Relaxed structures: Fm-3m PbS(100) on Cmme Pb2OClF(001)

4 cells of PbS(100) on 2 of Pb2OClF(001), with [001] along [100]; the film is strained by +4.9% and −3.7% in the plane and +0.1% along its normal. The learned potential PET-MAD placed the film on the substrate, for up to three pairs of terminations. DFT then relaxed up to 6 Å on each side of the interface, with the rest of the substrate held and the rest of the film rigid, and the same atoms of each slab alone.

The interface (16 Cl, 16 F, 16 O, 64 Pb and 32 S atoms), relaxed in r2SCAN+rVV10:
144
Lattice="5.7265 0 0 0 12.4674 0 0 0 60.48" pbc="T T F"
F 4.326 6.215 7.437
F 1.463 12.449 7.437
Pb 2.742 1.283 8.832
Pb 2.991 4.951 8.833
Pb 5.606 7.517 8.832
Pb 0.128 11.185 8.833
Cl 0.001 3.12 8.96
Cl 2.865 9.353 8.96
O 4.295 0 10.025
O 1.431 6.234 10.025
O 1.432 0.002 10.185
O 4.295 6.236 10.185
Pb 5.677 1.301 11.4
Cl 2.869 3.129 11.373
Pb 0.049 4.931 11.4
Pb 2.814 7.535 11.4
Cl 0.006 9.363 11.373
Pb 2.912 11.165 11.4
F 1.432 0 13.02
F 4.295 0 13.02
F 1.432 6.234 13.02
F 4.295 6.234 13.02
Pb 2.863 1.303 14.616
Cl 0 3.117 14.608
Pb 2.863 4.931 14.616
Pb 0 7.536 14.616
Cl 2.863 9.35 14.608
Pb 0 11.165 14.616
O 1.432 0 15.888
O 4.295 0 15.888
O 1.432 6.234 15.888
O 4.295 6.234 15.888
Pb 0 1.303 17.16
Cl 2.863 3.117 17.167
Pb 0 4.931 17.16
Pb 2.863 7.536 17.16
Cl 0 9.35 17.167
Pb 2.863 11.165 17.16
F 1.432 0 18.755
F 4.295 0 18.755
F 1.432 6.234 18.755
F 4.295 6.234 18.755
Cl 0 3.117 20.343
Cl 2.863 9.35 20.343
Pb 2.863 1.303 20.35
Pb 2.863 4.931 20.35
Pb 0 7.536 20.35
Pb 0 11.165 20.35
O 1.432 0 21.622
O 4.295 0 21.622
O 1.432 6.234 21.622
O 4.295 6.234 21.622
Pb 0 1.303 22.894
Cl 2.863 3.117 22.902
Pb 0 4.931 22.894
Pb 2.863 7.536 22.894
Cl 0 9.35 22.902
Pb 2.863 11.165 22.894
F 1.432 0 24.489
F 4.295 0 24.489
F 1.432 6.234 24.489
F 4.295 6.234 24.489
Pb 2.838 1.324 26.081
Pb 0.037 7.54 26.089
Cl 2.925 9.378 26.096
Pb 0.013 11.174 26.064
Cl 5.691 3.123 26.181
Pb 2.884 4.963 26.153
O 4.3 0.001 27.292
O 1.421 0.012 27.411
O 4.347 6.288 27.364
O 1.458 6.277 27.458
Cl 2.874 3.067 28.53
Pb 5.646 1.326 28.61
Cl 5.71 9.386 28.62
Pb 2.887 11.179 28.58
Pb 2.904 7.563 28.659
Pb 5.716 5.035 28.771
F 4.006 0.217 29.927
F 3.747 5.839 29.914
S 0.946 6.384 31.553
S 1.185 0.143 31.936
Pb 0.922 9.13 31.926
Pb 1.283 2.9 32.037
S 3.843 8.998 32.112
S 4.09 2.824 32.203
Pb 4.036 0.014 32.279
Pb 3.899 6.178 32.252
S 1.195 2.932 34.891
S 1.051 9.125 34.867
Pb 3.924 9.298 34.942
Pb 1.155 0.059 34.981
Pb 4.05 3.065 34.991
Pb 1.092 6.312 35.101
S 4.026 0.162 35.193
S 3.971 6.397 35.203
S 1.125 0.02 38.029
Pb 3.988 0.02 38.029
Pb 1.125 3.136 38.029
S 3.988 3.136 38.029
S 1.125 6.253 38.029
Pb 3.988 6.253 38.029
Pb 1.125 9.37 38.029
S 3.988 9.37 38.029
Pb 1.125 0.02 41.004
S 3.988 0.02 41.004
S 1.125 3.136 41.004
Pb 3.988 3.136 41.004
Pb 1.125 6.253 41.004
S 3.988 6.253 41.004
S 1.125 9.37 41.004
Pb 3.988 9.37 41.004
S 1.125 0.02 43.979
Pb 3.988 0.02 43.979
Pb 1.125 3.136 43.979
S 3.988 3.136 43.979
S 1.125 6.253 43.979
Pb 3.988 6.253 43.979
Pb 1.125 9.37 43.979
S 3.988 9.37 43.979
Pb 1.125 0.02 46.954
S 3.988 0.02 46.954
S 1.125 3.136 46.954
Pb 3.988 3.136 46.954
Pb 1.125 6.253 46.954
S 3.988 6.253 46.954
S 1.125 9.37 46.954
Pb 3.988 9.37 46.954
Pb 3.991 0.03 50.036
Pb 1.128 3.147 50.036
Pb 3.991 6.264 50.036
Pb 1.128 9.381 50.036
S 3.993 3.031 50.091
S 1.13 6.148 50.091
S 3.993 9.265 50.091
S 1.13 12.382 50.091
S 1.127 2.92 52.816
S 3.991 6.037 52.816
S 1.127 9.154 52.816
S 3.991 12.271 52.816
Pb 1.127 0.142 52.876
Pb 3.99 3.259 52.876
Pb 1.127 6.376 52.876
Pb 3.99 9.493 52.876

The strained slab of Fm-3m PbS(100) alone (32 Pb and 32 S atoms), relaxed in r2SCAN+rVV10:
64
Lattice="5.7265 0 0 0 12.4674 0 0 0 34.56" pbc="T T F"
Pb 3.996 0.162 6.916
Pb 1.132 3.038 6.917
Pb 3.997 6.396 6.915
Pb 1.133 9.271 6.917
S 1.133 0.224 6.962
S 3.996 2.969 6.963
S 1.134 6.457 6.96
S 3.998 9.202 6.962
Pb 1.131 0.043 9.75
S 1.134 3.212 9.706
S 3.997 6.2 9.704
Pb 1.133 6.278 9.748
S 1.133 9.447 9.706
S 3.994 12.433 9.705
Pb 3.998 3.193 9.751
Pb 3.996 9.427 9.75
S 1.129 0.051 12.815
Pb 3.992 0.051 12.815
Pb 1.129 3.168 12.815
S 3.992 3.168 12.815
S 1.129 6.285 12.815
Pb 3.992 6.285 12.815
Pb 1.129 9.402 12.815
S 3.992 9.402 12.815
Pb 1.129 0.051 15.79
S 3.992 0.051 15.79
S 1.129 3.168 15.79
Pb 3.992 3.168 15.79
Pb 1.129 6.285 15.79
S 3.992 6.285 15.79
S 1.129 9.402 15.79
Pb 3.992 9.402 15.79
S 1.129 0.051 18.765
Pb 3.992 0.051 18.765
Pb 1.129 3.168 18.765
S 3.992 3.168 18.765
S 1.129 6.285 18.765
Pb 3.992 6.285 18.765
Pb 1.129 9.402 18.765
S 3.992 9.402 18.765
Pb 1.129 0.051 21.74
S 3.992 0.051 21.74
S 1.129 3.168 21.74
Pb 3.992 3.168 21.74
Pb 1.129 6.285 21.74
S 3.992 6.285 21.74
S 1.129 9.402 21.74
Pb 3.992 9.402 21.74
Pb 3.996 0.062 24.823
Pb 1.132 3.178 24.823
Pb 3.996 6.295 24.823
Pb 1.132 9.412 24.823
S 3.998 3.063 24.878
S 1.135 6.18 24.878
S 3.998 9.296 24.878
S 1.135 12.413 24.878
S 1.132 2.952 27.603
S 3.995 6.068 27.603
S 1.132 9.185 27.603
S 3.995 12.302 27.603
Pb 1.131 0.174 27.663
Pb 3.995 3.29 27.663
Pb 1.131 6.407 27.663
Pb 3.995 9.524 27.663
